Relaxed structures from a DFT study of CHC adsorbed on Co/Si-terminated CoSi(100) precovered with 9.4 SiCl per nm²

They can include metastable forms and reference structures, such as a clean host or a free molecule. Learned potentials proposed many of the starting structures, and made any amorphous part.

A slab (Cl11Co48Si59), relaxed in rev-vdW-DF2 with the first 48 atoms held:
118
Lattice="12.4992 0 0 -3.1248 9.3744 0 0 0 25" pbc="T T F"
Co 0 2.219 6
Co 6.25 2.219 6
Co 3.125 5.344 6
Co 9.374 5.344 6
Co 0 8.469 6
Co 6.25 8.469 6
Si 0.983 0 6.055
Si 7.232 0 6.055
Si 4.107 3.125 6.055
Si 10.357 3.125 6.055
Si 0.983 6.25 6.055
Si 7.232 6.25 6.055
Si 4.687 0.58 6.874
Si 10.937 0.58 6.874
Co 2.468 1.562 6.929
Co 8.718 1.562 6.929
Si 1.562 3.704 6.874
Si 7.812 3.704 6.874
Co -0.657 4.687 6.929
Co 5.593 4.687 6.929
Si -1.562 6.829 6.874
Si 4.687 6.829 6.874
Co 2.468 7.812 6.929
Co 8.718 7.812 6.929
Co 4.687 2.468 8.21
Co 10.937 2.468 8.21
Co 1.562 5.593 8.21
Co 7.812 5.593 8.21
Co -1.562 8.718 8.21
Co 4.687 8.718 8.21
Si 0.58 1.562 8.264
Si 6.829 1.562 8.264
Si 3.704 4.687 8.264
Si 9.954 4.687 8.264
Si 0.58 7.812 8.264
Si 6.829 7.812 8.264
Co 5.344 0 9.139
Co 11.594 0 9.139
Si 3.125 0.983 9.084
Si 9.374 0.983 9.084
Co 2.219 3.125 9.139
Co 8.469 3.125 9.139
Si 0 4.107 9.084
Si 6.25 4.107 9.084
Co -0.906 6.25 9.139
Co 5.344 6.25 9.139
Si 3.125 7.232 9.084
Si 9.374 7.232 9.084
Co 0.007 2.192 10.429
Co 6.237 2.226 10.428
Co 3.132 5.316 10.433
Co 9.38 5.348 10.42
Co -0.001 8.472 10.414
Co 6.23 8.471 10.405
Si 0.981 0 10.486
Si 7.224 0.015 10.478
Si 4.1 3.125 10.508
Si 10.361 3.129 10.495
Si 0.997 6.215 10.474
Si 7.236 6.242 10.495
Si 4.696 0.586 11.299
Si 10.944 0.58 11.29
Co 8.731 1.563 11.338
Si 1.546 3.641 11.327
Si 7.824 3.721 11.291
Co -0.646 4.675 11.329
Si -1.548 6.833 11.263
Si 4.689 6.82 11.296
Co 2.51 7.787 11.311
Co 2.469 1.534 11.388
Co 5.617 4.682 11.387
Co 8.738 7.816 11.363
Co 10.979 2.441 12.64
Si 0.635 7.816 12.574
Si 6.753 7.879 12.587
Si 6.809 1.621 12.675
Co 4.701 2.478 12.709
Si 3.721 4.672 12.716
Co 1.63 5.504 12.651
Co 7.844 5.593 12.658
Co -1.534 8.681 12.695
Co 4.661 8.741 12.659
Si 0.559 1.434 12.809
Si 9.996 4.749 12.771
Si 3.182 0.821 13.538
Si 9.388 0.862 13.501
Co 8.522 3.116 13.489
Si -0.009 4.048 13.508
Co -0.82 6.281 13.485
Si 3.152 7.11 13.524
Si 9.458 7.107 13.492
Co 2.253 9.294 13.543
Si 6.351 4.049 13.636
Co 5.369 6.266 13.571
Co 8.341 9.234 13.623
Co 2.179 2.904 13.689
Si 7.381 6.94 14.676
Si 1.052 6.191 14.81
Si 7.257 0.069 14.871
Si 4.104 3.072 14.886
Si 10.331 3.112 14.941
Si -0.914 8.051 14.916
Si 7.907 2.228 15.381
Si 4.846 5.171 15.393
Si 1.371 8.509 15.43
Si 11.492 1.165 15.491
Si 1.09 2.361 15.531
Cl 4.698 1.959 16.545
Cl 10.489 4.538 16.456
Cl 4.787 8.384 16.538
Cl 1.274 5.115 16.601
Cl 7.736 6.448 16.643
Cl -1.901 8.039 16.732
Cl 11.004 0.569 17.427
Cl 7.861 2.696 17.385
Cl 1.684 2.072 17.502
Cl 4.816 5.299 17.454
Cl 1.647 8.373 17.488

A slab (Cl11Co48Si59), relaxed in rev-vdW-DF2 with the first 48 atoms held:
118
Lattice="12.4992 0 0 -3.1248 9.3744 0 0 0 25" pbc="T T F"
Co 0 2.219 6
Co 6.25 2.219 6
Co 3.125 5.344 6
Co 9.374 5.344 6
Co 0 8.469 6
Co 6.25 8.469 6
Si 0.983 0 6.055
Si 7.232 0 6.055
Si 4.107 3.125 6.055
Si 10.357 3.125 6.055
Si 0.983 6.25 6.055
Si 7.232 6.25 6.055
Si 4.687 0.58 6.874
Si 10.937 0.58 6.874
Co 2.468 1.562 6.929
Co 8.718 1.562 6.929
Si 1.562 3.704 6.874
Si 7.812 3.704 6.874
Co -0.657 4.687 6.929
Co 5.593 4.687 6.929
Si -1.562 6.829 6.874
Si 4.687 6.829 6.874
Co 2.468 7.812 6.929
Co 8.718 7.812 6.929
Co 4.687 2.468 8.21
Co 10.937 2.468 8.21
Co 1.562 5.593 8.21
Co 7.812 5.593 8.21
Co -1.562 8.718 8.21
Co 4.687 8.718 8.21
Si 0.58 1.562 8.264
Si 6.829 1.562 8.264
Si 3.704 4.687 8.264
Si 9.954 4.687 8.264
Si 0.58 7.812 8.264
Si 6.829 7.812 8.264
Co 5.344 0 9.139
Co 11.594 0 9.139
Si 3.125 0.983 9.084
Si 9.374 0.983 9.084
Co 2.219 3.125 9.139
Co 8.469 3.125 9.139
Si 0 4.107 9.084
Si 6.25 4.107 9.084
Co -0.906 6.25 9.139
Co 5.344 6.25 9.139
Si 3.125 7.232 9.084
Si 9.374 7.232 9.084
Co 0.016 2.212 10.411
Co 6.237 2.227 10.422
Co 3.127 5.317 10.434
Co 9.366 5.344 10.43
Co -0.004 8.471 10.411
Co 6.266 8.467 10.423
Si 0.982 0.012 10.482
Si 4.094 3.124 10.494
Si 10.36 3.14 10.47
Si 0.99 6.221 10.48
Si 7.231 6.26 10.51
Si 4.118 9.37 10.484
Si 4.702 0.575 11.287
Si 10.943 0.575 11.28
Si 1.542 3.665 11.327
Si 7.839 3.72 11.299
Co -0.666 4.692 11.344
Si -1.575 6.844 11.278
Si 4.704 6.816 11.284
Co 2.514 7.785 11.321
Co 2.479 1.551 11.37
Co 8.704 1.572 11.353
Co 5.614 4.675 11.357
Co 8.729 7.819 11.363
Co 10.974 2.453 12.558
Si 0.622 7.819 12.571
Co 4.74 8.669 12.635
Si 6.808 1.626 12.655
Co 4.678 2.454 12.683
Si 3.694 4.681 12.713
Co 1.6 5.53 12.673
Co 7.82 5.575 12.692
Co -1.53 8.717 12.666
Si 0.59 1.52 12.768
Si 9.96 4.754 12.774
Si 6.864 7.838 12.807
Si 3.168 0.835 13.543
Si 9.459 0.87 13.468
Si 6.274 3.95 13.495
Si -0.04 4.07 13.536
Co 5.35 6.216 13.529
Co -0.884 6.324 13.5
Si 3.169 7.131 13.547
Si 9.367 7.21 13.55
Co 2.286 9.317 13.527
Co 8.443 9.365 13.553
Co 2.221 2.951 13.675
Co 8.513 3.028 13.682
Si 7.339 0.324 14.639
Si 10.522 3.078 14.828
Si 0.993 6.215 14.813
Si 4.134 3.103 14.886
Si -0.921 8.112 14.911
Si 7.194 6.11 14.995
Si 4.827 5.229 15.405
Si 1.412 8.501 15.401
Si 11.612 1.167 15.546
Si 1.168 2.435 15.532
Si 8.05 4.038 15.641
Cl 10.192 4.672 16.43
Cl 4.803 1.954 16.486
Cl 7.927 0.016 16.571
Cl 0.983 5.128 16.626
Cl 7.412 7.325 16.661
Cl -1.868 8.107 16.761
Cl 4.449 5.746 17.363
Cl 1.778 8.351 17.441
Cl 1.839 2.186 17.487
Cl 7.54 3.318 17.515
Cl 11.171 0.931 17.579

A slab (Cl11Co48Si59), relaxed in rev-vdW-DF2 with the first 48 atoms held:
118
Lattice="12.4992 0 0 -3.1248 9.3744 0 0 0 25" pbc="T T F"
Co 0 2.219 6
Co 6.25 2.219 6
Co 3.125 5.344 6
Co 9.374 5.344 6
Co 0 8.469 6
Co 6.25 8.469 6
Si 0.983 0 6.055
Si 7.232 0 6.055
Si 4.107 3.125 6.055
Si 10.357 3.125 6.055
Si 0.983 6.25 6.055
Si 7.232 6.25 6.055
Si 4.687 0.58 6.874
Si 10.937 0.58 6.874
Co 2.468 1.562 6.929
Co 8.718 1.562 6.929
Si 1.562 3.704 6.874
Si 7.812 3.704 6.874
Co -0.657 4.687 6.929
Co 5.593 4.687 6.929
Si -1.562 6.829 6.874
Si 4.687 6.829 6.874
Co 2.468 7.812 6.929
Co 8.718 7.812 6.929
Co 4.687 2.468 8.21
Co 10.937 2.468 8.21
Co 1.562 5.593 8.21
Co 7.812 5.593 8.21
Co -1.562 8.718 8.21
Co 4.687 8.718 8.21
Si 0.58 1.562 8.264
Si 6.829 1.562 8.264
Si 3.704 4.687 8.264
Si 9.954 4.687 8.264
Si 0.58 7.812 8.264
Si 6.829 7.812 8.264
Co 5.344 0 9.139
Co 11.594 0 9.139
Si 3.125 0.983 9.084
Si 9.374 0.983 9.084
Co 2.219 3.125 9.139
Co 8.469 3.125 9.139
Si 0 4.107 9.084
Si 6.25 4.107 9.084
Co -0.906 6.25 9.139
Co 5.344 6.25 9.139
Si 3.125 7.232 9.084
Si 9.374 7.232 9.084
Co -0.012 2.206 10.425
Co 6.248 2.216 10.438
Co 3.137 5.345 10.419
Co 9.388 5.339 10.427
Co 0.019 8.463 10.403
Co 6.233 8.471 10.421
Si 0.983 0.002 10.457
Si 7.219 0.008 10.489
Si 4.112 3.124 10.507
Si 10.354 3.131 10.511
Si 7.237 6.233 10.502
Si 0.993 6.256 10.473
Si 4.678 0.578 11.319
Si 10.956 0.585 11.291
Co 2.475 1.543 11.316
Si 1.558 3.71 11.255
Si 7.833 3.703 11.297
Si -1.545 6.801 11.266
Si 4.692 6.825 11.3
Co 8.736 1.553 11.352
Co -0.645 4.685 11.358
Co 5.628 4.677 11.388
Co 2.485 7.807 11.353
Co 8.703 7.811 11.361
Co -1.539 8.655 12.531
Co 1.623 5.59 12.631
Si 6.786 7.871 12.636
Si 0.578 1.56 12.732
Si 6.804 1.589 12.707
Co 10.954 2.429 12.695
Co 4.71 2.466 12.706
Si 3.722 4.707 12.693
Co 7.893 5.556 12.667
Si 0.585 7.84 12.685
Co 4.67 8.729 12.679
Si 10.031 4.708 12.824
Co 2.205 3.083 13.383
Si 9.395 0.822 13.489
Si 3.112 0.921 13.524
Co 8.528 3.083 13.516
Si 0.067 3.994 13.492
Si 3.149 7.122 13.541
Si 9.511 7.093 13.468
Si 6.366 3.998 13.626
Co -0.812 6.23 13.615
Co 5.356 6.242 13.57
Co 2.202 9.275 13.617
Co 8.516 9.22 13.715
Si 7.368 6.699 14.642
Si -1.923 9.369 14.786
Si 7.245 0.018 14.882
Si 3.831 3.076 14.911
Si 1.165 5.987 14.859
Si 10.329 2.92 14.998
Si 7.921 2.156 15.402
Si 4.932 5.034 15.382
Si 1.445 8.338 15.513
Si -0.856 7.474 15.566
Si 11.194 0.867 15.671
Cl 4.83 8.213 16.44
Cl 0.793 1.504 16.467
Cl 8.048 6.316 16.544
Cl 10.664 4.191 16.603
Cl 1.542 4.88 16.594
Cl 4.01 1.972 16.68
Cl 7.624 2.66 17.375
Cl 5.11 5.185 17.435
Cl 10.641 0.184 17.545
Cl 1.918 8.427 17.54
Cl -1.222 7.142 17.584

A slab (C2Cl11Co48HSi59), relaxed in rev-vdW-DF2 with the first 48 atoms held:
121
Lattice="12.4992 0 0 -3.1248 9.3744 0 0 0 25" pbc="T T F"
Co 0 2.219 6
Co 6.25 2.219 6
Co 3.125 5.344 6
Co 9.374 5.344 6
Co 0 8.469 6
Co 6.25 8.469 6
Si 0.983 0 6.055
Si 7.232 0 6.055
Si 4.107 3.125 6.055
Si 10.357 3.125 6.055
Si 0.983 6.25 6.055
Si 7.232 6.25 6.055
Si 4.687 0.58 6.874
Si 10.937 0.58 6.874
Co 2.468 1.562 6.929
Co 8.718 1.562 6.929
Si 1.562 3.704 6.874
Si 7.812 3.704 6.874
Co -0.657 4.687 6.929
Co 5.593 4.687 6.929
Si -1.562 6.829 6.874
Si 4.687 6.829 6.874
Co 2.468 7.812 6.929
Co 8.718 7.812 6.929
Co 4.687 2.468 8.21
Co 10.937 2.468 8.21
Co 1.562 5.593 8.21
Co 7.812 5.593 8.21
Co -1.562 8.718 8.21
Co 4.687 8.718 8.21
Si 0.58 1.562 8.264
Si 6.829 1.562 8.264
Si 3.704 4.687 8.264
Si 9.954 4.687 8.264
Si 0.58 7.812 8.264
Si 6.829 7.812 8.264
Co 5.344 0 9.139
Co 11.594 0 9.139
Si 3.125 0.983 9.084
Si 9.374 0.983 9.084
Co 2.219 3.125 9.139
Co 8.469 3.125 9.139
Si 0 4.107 9.084
Si 6.25 4.107 9.084
Co -0.906 6.25 9.139
Co 5.344 6.25 9.139
Si 3.125 7.232 9.084
Si 9.374 7.232 9.084
Co 0.007 2.23 10.438
Co 6.261 2.199 10.419
Co 3.117 5.322 10.44
Co 9.378 5.355 10.428
Co 0.001 8.472 10.43
Co 6.263 8.458 10.41
Si 1 0.022 10.516
Si 4.109 3.102 10.494
Si 10.369 3.16 10.473
Si 0.969 6.265 10.486
Si 7.239 6.253 10.49
Si 4.108 9.355 10.456
Si 4.66 0.544 11.292
Si 10.958 0.604 11.28
Co 8.753 1.571 11.255
Si 1.543 3.716 11.308
Si 7.815 3.685 11.303
Si 4.739 6.735 11.283
Si -1.583 6.882 11.317
Co 2.469 7.803 11.325
Co 8.708 7.856 11.339
Co 2.465 1.579 11.431
Co 5.639 4.611 11.385
Co -0.684 4.756 11.363
Co 4.705 8.593 12.531
Co 4.731 2.357 12.643
Co 10.942 2.505 12.643
Co 7.814 5.575 12.636
Si 6.942 1.487 12.712
Si 3.753 4.559 12.726
Co 1.533 5.594 12.665
Co -1.438 8.744 12.725
Si 0.545 1.593 12.784
Si 9.919 4.669 12.763
Si 6.824 7.767 12.813
Si 0.658 7.824 12.858
Si 9.31 0.768 13.269
Si 3.149 7.068 13.376
Co 8.54 2.96 13.505
Si -0.091 4.128 13.496
Si 9.297 7.255 13.465
Co 11.526 0.051 13.603
Co 2.013 3.252 13.632
Co 5.402 6.033 13.573
Co -1.077 6.266 13.643
Co 2.469 9.272 13.561
Si 2.97 1.087 13.762
Si 6.344 3.758 13.769
C 4.734 1.361 14.42
C 5.073 2.689 14.728
Si 2.312 5.117 14.924
Si 7.139 5.961 14.957
Si 10.493 1.639 15.067
Si -1.092 7.999 15.065
H 4.338 3.287 15.29
Si 8.543 4.144 15.425
Si 0.328 0.097 15.538
Si 4.3 6.361 15.542
Si 3.423 8.651 15.476
Si 1.426 2.255 15.607
Si 10.748 5.203 15.565
Si -0.695 3.183 16.283
Cl 9.173 0.646 16.412
Cl 0.409 8.431 16.426
Cl 7.373 7.185 16.598
Cl 1.228 5.398 16.722
Cl 6.25 0.137 17.346
Cl 2.682 2.328 17.272
Cl 7.973 3.543 17.338
Cl -1.936 6.262 17.383
Cl 4.638 5.597 17.456
Cl 12.391 0.035 17.597
Cl -1.012 3.124 18.321

A slab (C2Cl11Co48HSi59), relaxed in rev-vdW-DF2 with the first 48 atoms held:
121
Lattice="12.4992 0 0 -3.1248 9.3744 0 0 0 25" pbc="T T F"
Co 0 2.219 6
Co 6.25 2.219 6
Co 3.125 5.344 6
Co 9.374 5.344 6
Co 0 8.469 6
Co 6.25 8.469 6
Si 0.983 0 6.055
Si 7.232 0 6.055
Si 4.107 3.125 6.055
Si 10.357 3.125 6.055
Si 0.983 6.25 6.055
Si 7.232 6.25 6.055
Si 4.687 0.58 6.874
Si 10.937 0.58 6.874
Co 2.468 1.562 6.929
Co 8.718 1.562 6.929
Si 1.562 3.704 6.874
Si 7.812 3.704 6.874
Co -0.657 4.687 6.929
Co 5.593 4.687 6.929
Si -1.562 6.829 6.874
Si 4.687 6.829 6.874
Co 2.468 7.812 6.929
Co 8.718 7.812 6.929
Co 4.687 2.468 8.21
Co 10.937 2.468 8.21
Co 1.562 5.593 8.21
Co 7.812 5.593 8.21
Co -1.562 8.718 8.21
Co 4.687 8.718 8.21
Si 0.58 1.562 8.264
Si 6.829 1.562 8.264
Si 3.704 4.687 8.264
Si 9.954 4.687 8.264
Si 0.58 7.812 8.264
Si 6.829 7.812 8.264
Co 5.344 0 9.139
Co 11.594 0 9.139
Si 3.125 0.983 9.084
Si 9.374 0.983 9.084
Co 2.219 3.125 9.139
Co 8.469 3.125 9.139
Si 0 4.107 9.084
Si 6.25 4.107 9.084
Co -0.906 6.25 9.139
Co 5.344 6.25 9.139
Si 3.125 7.232 9.084
Si 9.374 7.232 9.084
Co 0.004 2.223 10.44
Co 6.262 2.198 10.439
Co 3.126 5.331 10.449
Co 9.374 5.345 10.417
Co 0.005 8.458 10.44
Co 6.258 8.464 10.411
Si 0.988 0.014 10.489
Si 4.12 3.118 10.498
Si 10.369 3.142 10.481
Si 0.98 6.25 10.488
Si 7.234 6.265 10.481
Si 4.11 9.369 10.457
Si 4.667 0.578 11.265
Si 10.953 0.597 11.292
Co 8.759 1.567 11.268
Si 1.56 3.708 11.303
Si 7.815 3.7 11.282
Si -1.593 6.836 11.294
Si 4.736 6.779 11.286
Co 2.455 7.831 11.333
Co 8.685 7.845 11.35
Co 2.474 1.576 11.374
Co 5.632 4.645 11.393
Co -0.661 4.721 11.362
Co 7.813 5.6 12.609
Co -1.511 8.688 12.629
Co 4.678 8.659 12.551
Si 6.921 1.511 12.744
Co 4.686 2.359 12.695
Co 10.959 2.469 12.673
Si 3.772 4.58 12.733
Si 9.933 4.667 12.743
Co 1.565 5.553 12.703
Si 0.576 1.548 12.771
Si 0.621 7.752 12.793
Si 6.81 7.824 12.838
Si 9.287 0.838 13.342
Co 8.504 3.029 13.442
Si 3.158 7.115 13.364
Si -0.037 4.06 13.491
Si 9.303 7.207 13.476
Co 11.583 0.015 13.632
Si 3.052 0.928 13.571
Co 2.134 3.136 13.619
Co 5.376 6.144 13.614
Co -1.033 6.217 13.618
Co 2.285 9.302 13.625
Si 6.356 3.935 13.667
C 5.406 1.505 14.429
C 5.316 2.793 14.811
Si 2.329 4.997 14.931
Si 7.172 6.051 14.965
Si -1.015 7.964 14.957
Si 10.667 1.501 15.138
Si 8.513 4.168 15.386
Si 10.757 5.135 15.533
Si 0.438 0.056 15.563
Si 1.51 2.189 15.578
H 4.651 3.155 15.607
Si 4.171 6.303 15.585
Si 2.829 8.447 15.66
Si -0.61 3.157 16.268
Cl 9.272 0.665 16.456
Cl 0.615 8.294 16.47
Cl 7.385 7.174 16.676
Cl 1.241 5.234 16.761
Cl 2.809 2.228 17.228
Cl 7.935 3.54 17.291
Cl -1.866 6.236 17.337
Cl 6.356 0.2 17.361
Cl 4.619 5.671 17.527
Cl -3.08 9.341 17.625
Cl -0.956 3.068 18.306

A slab (C2Cl11Co48HSi59), relaxed in rev-vdW-DF2 with the first 48 atoms held:
121
Lattice="12.4992 0 0 -3.1248 9.3744 0 0 0 25" pbc="T T F"
Co 0 2.219 6
Co 6.25 2.219 6
Co 3.125 5.344 6
Co 9.374 5.344 6
Co 0 8.469 6
Co 6.25 8.469 6
Si 0.983 0 6.055
Si 7.232 0 6.055
Si 4.107 3.125 6.055
Si 10.357 3.125 6.055
Si 0.983 6.25 6.055
Si 7.232 6.25 6.055
Si 4.687 0.58 6.874
Si 10.937 0.58 6.874
Co 2.468 1.562 6.929
Co 8.718 1.562 6.929
Si 1.562 3.704 6.874
Si 7.812 3.704 6.874
Co -0.657 4.687 6.929
Co 5.593 4.687 6.929
Si -1.562 6.829 6.874
Si 4.687 6.829 6.874
Co 2.468 7.812 6.929
Co 8.718 7.812 6.929
Co 4.687 2.468 8.21
Co 10.937 2.468 8.21
Co 1.562 5.593 8.21
Co 7.812 5.593 8.21
Co -1.562 8.718 8.21
Co 4.687 8.718 8.21
Si 0.58 1.562 8.264
Si 6.829 1.562 8.264
Si 3.704 4.687 8.264
Si 9.954 4.687 8.264
Si 0.58 7.812 8.264
Si 6.829 7.812 8.264
Co 5.344 0 9.139
Co 11.594 0 9.139
Si 3.125 0.983 9.084
Si 9.374 0.983 9.084
Co 2.219 3.125 9.139
Co 8.469 3.125 9.139
Si 0 4.107 9.084
Si 6.25 4.107 9.084
Co -0.906 6.25 9.139
Co 5.344 6.25 9.139
Si 3.125 7.232 9.084
Si 9.374 7.232 9.084
Co -0.007 2.221 10.429
Co 6.261 2.185 10.427
Si 4.128 3.116 10.448
Co 3.12 5.341 10.417
Co 9.386 5.342 10.446
Co -0.006 8.444 10.441
Co 6.23 8.466 10.434
Si 10.355 3.139 10.492
Si 0.969 6.24 10.496
Si 7.246 6.256 10.499
Si -2.138 9.367 10.47
Si 4.103 9.364 10.498
Si 4.699 0.532 11.292
Si 10.922 0.602 11.284
Co 2.496 1.577 11.305
Si 1.568 3.711 11.273
Si 7.819 3.705 11.288
Co 5.646 4.671 11.295
Si -1.57 6.824 11.33
Si 4.71 6.825 11.299
Co 8.747 1.552 11.353
Co -0.647 4.688 11.409
Co 2.478 7.77 11.362
Co 8.714 7.847 11.361
Si 0.617 1.538 12.634
Co 4.719 2.449 12.618
Si 3.766 4.692 12.578
Si 6.795 1.52 12.708
Co 10.969 2.446 12.72
Co 1.601 5.525 12.706
Co 7.875 5.603 12.7
Si 6.797 7.87 12.706
Co -1.57 8.732 12.684
Co 4.666 8.697 12.714
Si 9.936 4.621 12.778
Si 0.578 7.709 12.761
Si 3.214 0.947 13.391
Co 8.351 3.016 13.495
Si 0.049 3.978 13.526
Si 6.296 3.991 13.48
Co 5.428 6.172 13.55
Si 3.19 7.072 13.522
Si 9.357 7.203 13.481
Co 11.486 0.028 13.613
Si 9.327 0.905 13.551
Co 2.201 9.17 13.597
Co 2.243 3.15 13.69
Co -1.058 6.334 13.651
Si 4.277 3.127 14.784
Si 11.562 1.893 14.904
C -0.749 4.827 14.912
Si 7.328 6.271 14.88
Si 3.995 9.321 14.936
Si 2.313 5.098 14.958
Si -1.309 9.05 14.955
Si 7.951 2.037 15.45
Si 0.935 8.846 15.425
Si 1.323 1.944 15.463
Si 4.605 5.397 15.459
C -1.371 5.744 15.526
Si 8.005 8.405 15.569
Cl 4.518 1.91 16.491
Cl 8.074 5.13 16.47
H -1.835 6.045 16.451
Cl 10.52 2.55 16.592
Cl 4.033 8.067 16.608
Cl 1.439 5.267 16.824
Cl -2.609 8.251 16.794
Cl 6.934 8.855 17.296
Cl 1.472 2.15 17.54
Cl 7.566 2.173 17.509
Cl 4.981 5.217 17.498
Cl 0.987 8.372 17.474

A slab (C2Cl11Co48HSi59), relaxed in rev-vdW-DF2 with the first 48 atoms held:
121
Lattice="12.4992 0 0 -3.1248 9.3744 0 0 0 25" pbc="T T F"
Co 0 2.219 6
Co 6.25 2.219 6
Co 3.125 5.344 6
Co 9.374 5.344 6
Co 0 8.469 6
Co 6.25 8.469 6
Si 0.983 0 6.055
Si 7.232 0 6.055
Si 4.107 3.125 6.055
Si 10.357 3.125 6.055
Si 0.983 6.25 6.055
Si 7.232 6.25 6.055
Si 4.687 0.58 6.874
Si 10.937 0.58 6.874
Co 2.468 1.562 6.929
Co 8.718 1.562 6.929
Si 1.562 3.704 6.874
Si 7.812 3.704 6.874
Co -0.657 4.687 6.929
Co 5.593 4.687 6.929
Si -1.562 6.829 6.874
Si 4.687 6.829 6.874
Co 2.468 7.812 6.929
Co 8.718 7.812 6.929
Co 4.687 2.468 8.21
Co 10.937 2.468 8.21
Co 1.562 5.593 8.21
Co 7.812 5.593 8.21
Co -1.562 8.718 8.21
Co 4.687 8.718 8.21
Si 0.58 1.562 8.264
Si 6.829 1.562 8.264
Si 3.704 4.687 8.264
Si 9.954 4.687 8.264
Si 0.58 7.812 8.264
Si 6.829 7.812 8.264
Co 5.344 0 9.139
Co 11.594 0 9.139
Si 3.125 0.983 9.084
Si 9.374 0.983 9.084
Co 2.219 3.125 9.139
Co 8.469 3.125 9.139
Si 0 4.107 9.084
Si 6.25 4.107 9.084
Co -0.906 6.25 9.139
Co 5.344 6.25 9.139
Si 3.125 7.232 9.084
Si 9.374 7.232 9.084
Co 0.019 2.227 10.431
Co 6.265 2.215 10.435
Co 3.122 5.335 10.445
Co 9.371 5.326 10.436
Co 6.231 8.445 10.419
Co -0.003 8.46 10.434
Si 0.992 0.018 10.48
Si 4.12 3.138 10.464
Si 10.363 3.14 10.476
Si 0.997 6.24 10.451
Si 7.239 6.23 10.481
Si 4.099 9.372 10.484
Si 4.673 0.587 11.297
Si 10.93 0.576 11.261
Co 8.73 1.541 11.31
Si 1.557 3.734 11.296
Si 7.829 3.695 11.311
Si -1.58 6.816 11.272
Si 4.675 6.815 11.293
Co 8.756 7.814 11.336
Co 2.471 1.588 11.359
Co -0.65 4.717 11.374
Co 5.609 4.694 11.377
Co 2.497 7.82 11.375
Co 10.984 2.431 12.584
Co 4.744 2.484 12.601
Si 0.594 7.705 12.588
Si 6.842 7.79 12.585
Si 3.744 4.68 12.712
Co 1.554 5.625 12.725
Co 7.819 5.593 12.691
Co -1.575 8.595 12.679
Co 4.691 8.623 12.7
Si 0.624 1.534 12.753
Si 6.904 1.512 12.756
Si 9.938 4.649 12.763
Co 11.535 0.013 13.513
Si 9.324 0.963 13.5
Co 8.507 3.053 13.515
Si -0.042 4.016 13.48
Si 6.346 3.958 13.516
Co 5.301 0.127 13.616
Si 3.104 1.292 13.624
Co 2.153 3.252 13.585
Co -1.022 6.226 13.648
Si 3.091 7.179 13.609
Si 9.323 7.176 13.565
Co 5.293 6.198 13.79
C 0.028 8.879 13.985
C -0.893 7.963 14.57
Si 5.508 8.277 14.819
Si 11.516 1.745 14.947
Si 5.339 1.906 14.947
Si 2.02 5.116 14.915
Si 7.322 6.167 14.862
Si 7.742 8.47 15.426
Si 9.749 3.139 15.537
H -1.466 8.251 15.462
Si 2.395 8.458 15.513
Si 3.392 2.931 15.588
Si -1.48 5.219 15.562
Si 4.284 5.19 15.578
Cl 0.52 1.612 16.379
Cl 6.488 2.197 16.649
Cl 0.695 4.973 16.661
Cl 7.557 5.176 16.656
Cl 4.259 8.615 16.693
Cl 1.106 8.358 17.117
Cl -2.01 6.385 17.223
Cl 7.924 8.617 17.483
Cl 3.075 2.571 17.628
Cl 9.509 2.693 17.598
Cl 4.499 5.605 17.611
